Relaxed crystal structures

MgNb2O4 (Pbcm), relaxed in HSE06:
{"group": "Pbcm", "cell": {"a": 4.977, "b": 10.981, "c": 5.752}, "sites": [["Mg", "4d", 0.1896, 0.0037, 0.25], ["Nb", "4c", 0.3443, 0.25, 0], ["Nb", "4d", 0.1598, 0.7446, 0.25], ["O", "4d", 0.4773, 0.8653, 0.25], ["O", "4d", 0.5045, 0.6308, 0.25], ["O", "8e", 0.0087, 0.1276, 0.5029]]}

BaNb2O4 (Pbcm), relaxed in HSE06:
{"group": "Pbcm", "cell": {"a": 5.097, "b": 13.17, "c": 5.883}, "sites": [["Ba", "4d", 0.2088, 0.0039, 0.25], ["Nb", "4c", 0.3478, 0.25, 0], ["Nb", "4d", 0.1536, 0.748, 0.25], ["O", "4d", 0.4825, 0.6522, 0.25], ["O", "4d", 0.488, 0.845, 0.25], ["O", "8e", 0.0124, 0.1514, 0.5042]]}
